Li2PbSnO4 (P-6m2)

Li2PbSnO4 was derived from Na2PbSnO4 (P-6m2; itself a randomly generated crystal) by replacing Na by Li.

The geometry is from r2SCAN (VASP, 520 eV cutoff) under symmetry constraints. Values from the machine-learned potential MACE-MPA-0 follow a separate relaxation.

Computing times, on virtual CPUs of a shared Intel Xeon server
Method | k-points | One run
r2SCAN (VASP) | 10×10×4 | 4.3 min on 1 CPU
MACE-MPA-0 | n/a | under 1 s on 1 CPU
One run is the wall time to compute the 8-atom cell from scratch, at fixed geometry with those k-points, plus any analysis of its bands, orbitals and charges, which differs between methods.

A machine-learned potential finds that this structure, once disturbed, distorts and gains at least 35 meV per atom. The density of states is a broadened average over interpolated bands, and can be 20% or more from the value at the Fermi level itself.

Formation energy (eV/atom): r2SCAN gives −1.578, MACE-MPA-0 gives −1.580
Volume per atom (Å³): r2SCAN gives 14.40, MACE-MPA-0 gives 14.56
Bulk modulus (GPa): MACE-MPA-0 gives 75
Density of states at E_F (states/eV per atom): r2SCAN gives 0.14

It has no band gap in r2SCAN.

At 0 K, MACE-MPA-0 finds it unstable, with imaginary vibration in a supercell of 32 atoms (down to 54i cm⁻¹).

data_Li2PbSnO4
_symmetry_space_group_name_H-M 'P-6m2'
_symmetry_Int_Tables_number 187
_cell_length_a 3.877
_cell_length_b 3.877
_cell_length_c 8.853
_cell_angle_alpha 90
_cell_angle_beta 90
_cell_angle_gamma 120
loop_
_atom_site_label
_atom_site_fract_x
_atom_site_fract_y
_atom_site_fract_z
O1 0 0 0
O2 0.6667 0.3333 0.2214
O3 0 0 0.5
Li1 0 0 0.2467
Sn1 0.6667 0.3333 0
Pb1 0.6667 0.3333 0.5